Relaxed structures: P-4m2 CdZnTe2(112) [zincblende (110)] on C2/m AlNbO4(001)

2 cells of CdZnTe2(112) on 5 of AlNbO4(001), with [1-10] along [1-10]; the film is strained by +2.9% and −1.5% in the plane and −0.5% along its normal. The learned potential PET-MAD placed the film on the substrate, for up to three pairs of terminations. DFT then relaxed up to 6 Å on each side of the interface, with the rest of the substrate held and the rest of the film rigid, and the same atoms of each slab alone.

The interface (30 Al, 20 Cd, 30 Nb, 120 O, 40 Te and 20 Zn atoms), relaxed in r2SCAN+rVV10:
260
Lattice="1.8774 6.0536 0 -16.8969 6.0536 0 0 0 53.76" pbc="T T F"
O -5.633 2.042 6.886
O -1.878 2.042 6.886
O -15.02 8.096 6.886
O -11.266 8.096 6.886
O -7.511 8.096 6.886
O -11.264 4.274 7.02
O -7.51 4.274 7.02
O -3.755 4.274 7.02
O 0 4.274 7.02
O -13.142 10.327 7.02
O -13.142 5.829 7.143
O -9.387 5.829 7.143
O -5.632 5.829 7.143
O -1.877 5.829 7.143
O -15.019 11.882 7.143
Al -9.386 3.841 7.267
Al -5.632 3.841 7.267
Al -1.877 3.841 7.267
Al -15.019 9.894 7.267
Al -11.264 9.894 7.267
Nb -15.02 6.357 7.534
Nb -11.265 6.357 7.534
Nb -7.51 6.357 7.534
Nb -3.755 6.357 7.534
Nb -0.001 6.357 7.534
O -9.388 3.739 9.057
O -5.633 3.739 9.057
O -1.879 3.739 9.057
O -15.021 9.792 9.057
O -11.266 9.792 9.057
O -15.021 6.489 9.322
O -11.266 6.489 9.322
O -7.511 6.489 9.322
O -3.756 6.489 9.322
O -0.001 6.489 9.322
Nb -9.39 3.883 10.84
Nb -5.635 3.883 10.84
Nb -1.88 3.883 10.84
Nb -15.022 9.937 10.84
Nb -11.267 9.937 10.84
O -11.266 4.408 11.038
O -7.511 4.408 11.038
O -3.756 4.408 11.038
O -0.002 4.408 11.038
O -13.144 10.462 11.038
Al -15.019 6.345 11.173
Al -11.265 6.345 11.173
Al -7.51 6.345 11.173
Al -3.755 6.345 11.173
Al 0 6.345 11.173
O -5.633 2.115 11.428
O -1.879 2.115 11.428
O -13.141 6.001 11.396
O -9.386 6.001 11.396
O -5.632 6.001 11.396
O -1.877 6.001 11.396
O -15.021 8.168 11.428
O -11.266 8.168 11.428
O -7.511 8.168 11.428
O -15.019 12.054 11.396
O -9.387 4.049 13.122
O -5.632 4.049 13.122
O -1.877 4.049 13.122
O -15.019 10.102 13.122
O -11.265 10.102 13.122
O -15.019 6.226 13.153
O -11.265 6.226 13.153
O -7.51 6.226 13.153
O -3.755 6.226 13.153
O 0 6.227 13.153
Al -13.142 5.876 13.364
Al -9.387 5.876 13.364
Al -5.632 5.876 13.364
Al -1.877 5.876 13.364
Al -15.019 11.929 13.364
O -3.755 1.758 13.532
O 0 1.758 13.532
O -13.142 7.811 13.532
O -9.387 7.811 13.532
O -5.632 7.811 13.532
Nb -5.632 2.283 13.739
Nb -1.877 2.283 13.739
Nb -15.019 8.337 13.739
Nb -11.265 8.337 13.739
Nb -7.51 8.337 13.739
O -13.142 5.721 15.19
O -9.387 5.721 15.19
O -5.632 5.721 15.19
O -1.877 5.721 15.19
O -15.019 11.775 15.19
O -5.632 2.424 15.526
O -1.877 2.424 15.526
O -15.019 8.478 15.526
O -11.265 8.478 15.526
O -7.51 8.478 15.526
Nb -13.142 5.863 16.978
Nb -9.387 5.863 16.978
Nb -5.632 5.863 16.978
Nb -1.877 5.863 16.978
Nb -15.019 11.916 16.978
O -15.019 6.388 17.184
O -11.265 6.388 17.184
O -7.51 6.388 17.184
O -3.755 6.388 17.184
O 0 6.388 17.184
Al -5.632 2.27 17.352
Al -1.877 2.27 17.352
Al -15.019 8.323 17.352
Al -11.265 8.323 17.352
Al -7.51 8.324 17.352
O -3.755 1.919 17.563
O 0 1.919 17.563
O -9.387 4.097 17.594
O -5.632 4.097 17.594
O -1.877 4.097 17.594
O -13.142 7.973 17.563
O -9.387 7.973 17.563
O -5.632 7.973 17.563
O -15.019 10.15 17.594
O -11.265 10.15 17.594
O -13.149 6.025 19.25
O -5.621 2.151 19.334
O -1.873 2.17 19.323
O -9.391 6.024 19.284
O -5.621 6.017 19.303
O -1.867 6.05 19.319
O -15.031 8.206 19.326
O -11.264 8.194 19.315
O -7.518 8.2 19.295
O -15.019 12.097 19.268
Al -0.009 1.813 19.539
Al -13.14 7.843 19.532
Al -5.649 7.851 19.525
Al -3.733 1.825 19.565
Al -9.391 7.841 19.567
O -7.501 3.746 19.652
O -3.737 3.775 19.676
O -0.004 3.755 19.719
O -13.143 9.771 19.667
O -9.388 9.776 19.686
Nb -9.389 4.246 19.866
Nb -5.632 4.241 19.89
Nb -1.871 4.291 19.938
Nb -15.005 10.325 19.862
Nb -11.264 10.308 19.855
O -5.799 7.728 21.323
O -0.076 1.675 21.39
O -3.664 1.811 21.421
O -13.126 7.634 21.35
O -9.402 7.671 21.412
O -9.377 4.322 21.649
O -14.943 10.539 21.633
O -11.275 10.477 21.627
O -5.606 4.209 21.698
O -1.845 4.514 21.736
Nb -5.74 7.73 23.113
Nb -13.15 7.766 23.136
Nb -0.007 1.845 23.168
Nb -3.803 1.9 23.215
Nb -9.442 7.738 23.216
O -3.849 7.75 23.32
Al -9.522 4.182 23.433
O -15.004 8.245 23.427
Al -11.263 10.312 23.416
Al -14.849 10.438 23.423
Al -5.941 4.291 23.461
Al -1.372 4.486 23.505
O -11.304 8.323 23.495
O -1.872 2.65 23.589
O -6.084 6.009 23.63
O -7.629 8.329 23.607
O -13.114 9.913 23.607
O -7.584 3.676 23.733
O 0.287 3.923 23.655
O -9.462 9.893 23.654
O 0.01 0.125 23.841
O -9.406 5.961 23.787
O -13.135 6.052 23.843
O -1.554 6.249 23.781
O -4.448 3.639 24.258
Zn -4.252 4.111 26.231
Te -1.662 4.432 26.463
Te -5.588 6.376 26.586
Te -10.116 7.625 26.559
Te -14.13 9.217 26.673
Cd -8.194 5.71 27.096
Zn -12.566 7.225 27.236
Cd 0.159 2.532 27.257
Te -4.668 2.434 28.519
Cd -1.311 6.112 28.705
Te -13.162 5.289 28.834
Cd -9.508 9.124 28.83
Zn -5.207 7.511 28.887
Zn -13.813 10.56 28.91
Te -8.666 3.704 28.956
Te -0.4 0.577 29.063
Cd -4.146 3.712 30.991
Te -5.794 6.037 31.001
Te -14.31 9.049 31.02
Zn 0.026 2.288 31.084
Te -1.455 4.522 31.099
Zn -8.341 5.295 31.067
Cd -12.563 6.832 31.116
Te -9.852 7.524 31.147
Te -0.41 0.761 33.197
Te -8.859 3.787 33.197
Zn -1.058 6.035 33.283
Cd -5.299 7.561 33.292
Zn -9.507 9.061 33.283
Cd -13.748 10.588 33.292
Te -4.458 2.197 33.376
Te -12.906 5.224 33.376
Te -1.545 4.53 35.42
Te -9.994 7.557 35.42
Cd 0.137 2.25 35.515
Zn -4.071 3.751 35.506
Cd -8.312 5.277 35.515
Zn -12.519 6.778 35.506
Te -5.593 5.967 35.599
Te -14.041 8.994 35.599
Te -4.558 2.247 37.643
Te -13.006 5.273 37.643
Cd -0.998 6.02 37.738
Zn -5.206 7.521 37.729
Cd -9.447 9.047 37.738
Zn -13.654 10.547 37.729
Te -0.157 0.656 37.822
Te -8.605 3.683 37.822
Te -5.693 6.016 39.866
Te -14.141 9.043 39.866
Zn 0.23 2.21 39.952
Cd -4.011 3.736 39.961
Te -1.292 4.426 40.045
Zn -8.218 5.237 39.952
Cd -12.459 6.763 39.961
Te -9.74 7.453 40.045
Te -0.257 0.706 42.089
Te -8.705 3.732 42.089
Zn -0.905 5.98 42.175
Cd -5.146 7.506 42.184
Zn -9.353 9.006 42.175
Cd -13.594 10.533 42.184
Te -4.302 2.139 42.279
Te -12.75 5.166 42.279
Te -1.383 4.434 44.281
Te -9.832 7.461 44.281
Zn -3.907 3.668 44.445
Zn -12.355 6.695 44.445
Cd 0.278 2.127 44.5
Cd -8.17 5.153 44.5
Te -5.448 5.877 44.46
Te -13.897 8.904 44.46
Zn -4.924 7.883 46.022
Zn -13.372 10.91 46.022
Cd -0.759 6.447 46.078
Cd -9.207 9.473 46.078
Te -4.381 2.442 46.721
Te -12.829 5.469 46.721
Te 0.009 0.623 46.862
Te -8.44 3.65 46.862

The strained slab of P-4m2 CdZnTe2(112) [zincblende (110)] alone (20 Cd, 40 Te and 20 Zn atoms), relaxed in r2SCAN+rVV10:
80
Lattice="1.8774 6.0536 0 -16.8969 6.0536 0 0 0 33.6" pbc="T T F"
Te -1.699 4.639 6.551
Te -10.15 7.665 6.552
Te -5.633 6.262 6.727
Te -14.082 9.291 6.726
Cd 0.16 2.763 7.375
Zn -4.112 4.282 7.418
Cd -8.289 5.79 7.377
Zn -12.562 7.309 7.418
Cd -1.148 6.058 8.913
Cd -9.596 9.083 8.914
Te -4.691 2.31 8.999
Te -13.139 5.334 8.998
Zn -5.341 7.586 8.978
Zn -13.79 10.614 8.977
Te -0.309 0.701 9.164
Te -8.757 3.727 9.165
Te -5.834 6.087 11.145
Te -14.282 9.114 11.145
Zn 0.082 2.284 11.277
Cd -4.135 3.829 11.312
Te -1.418 4.517 11.309
Zn -8.366 5.311 11.278
Cd -12.583 6.855 11.311
Te -9.867 7.543 11.31
Te -0.396 0.757 13.383
Te -8.844 3.784 13.383
Zn -1.044 6.031 13.47
Cd -5.285 7.558 13.479
Zn -9.492 9.058 13.47
Cd -13.734 10.585 13.479
Te -4.444 2.194 13.563
Te -12.892 5.221 13.563
Te -1.531 4.527 15.606
Te -9.979 7.554 15.606
Cd 0.151 2.247 15.702
Zn -4.056 3.748 15.693
Cd -8.298 5.274 15.702
Zn -12.505 6.774 15.693
Te -5.579 5.963 15.786
Te -14.027 8.99 15.786
Te -4.543 2.243 17.829
Te -12.992 5.27 17.829
Cd -0.984 6.017 17.925
Zn -5.191 7.517 17.916
Cd -9.433 9.044 17.925
Zn -13.64 10.544 17.916
Te -0.143 0.653 18.009
Te -8.591 3.68 18.009
Zn 0.245 2.207 20.139
Cd -3.997 3.733 20.148
Zn -8.204 5.233 20.139
Te -5.678 6.013 20.052
Cd -12.445 6.76 20.148
Te -14.127 9.04 20.052
Te -1.278 4.423 20.232
Te -9.726 7.449 20.232
Te -0.242 0.702 22.275
Te -8.691 3.729 22.275
Zn -0.89 5.976 22.362
Cd -5.132 7.503 22.371
Zn -9.339 9.003 22.362
Cd -13.58 10.53 22.371
Te -4.288 2.136 22.466
Te -12.736 5.163 22.466
Te -1.369 4.431 24.468
Te -9.817 7.458 24.468
Zn -3.893 3.665 24.632
Te -5.434 5.874 24.646
Zn -12.341 6.691 24.632
Te -13.883 8.901 24.646
Cd 0.292 2.123 24.686
Cd -8.156 5.15 24.686
Zn -4.91 7.88 26.208
Zn -13.358 10.907 26.208
Cd -0.744 6.443 26.265
Cd -9.193 9.47 26.265
Te -4.367 2.439 26.907
Te -12.815 5.466 26.907
Te 0.023 0.62 27.049
Te -8.426 3.646 27.049
